Relaxed surfaces of AlOCl (Pmmn)

Miller indices refer to the conventional cell with roughly a = 3.6 Å, b = 3.2 Å, c = 7.8 Å. A slab's termination, or an adsorbate's site, needn't be the most stable one. Unless it was free, the lattice is the bulk crystal's, which may come from another functional.

A (001) slab (4 Al, 4 Cl and 4 O atoms), relaxed in r2SCAN:
12
Lattice="3.1483 0 0 0 3.6203 0 0 0 26.9978" pbc="T T F"
Cl 0.787 0.905 6.96
Al 2.361 0.905 8.635
O 2.361 2.715 9.072
O 0.787 0.905 9.841
Al 0.787 2.715 10.278
Cl 2.361 2.715 11.953
Cl 0.787 0.905 15.045
Al 2.361 0.905 16.72
O 2.361 2.715 17.157
O 0.787 0.905 17.925
Al 0.787 2.715 18.363
Cl 2.361 2.715 20.038
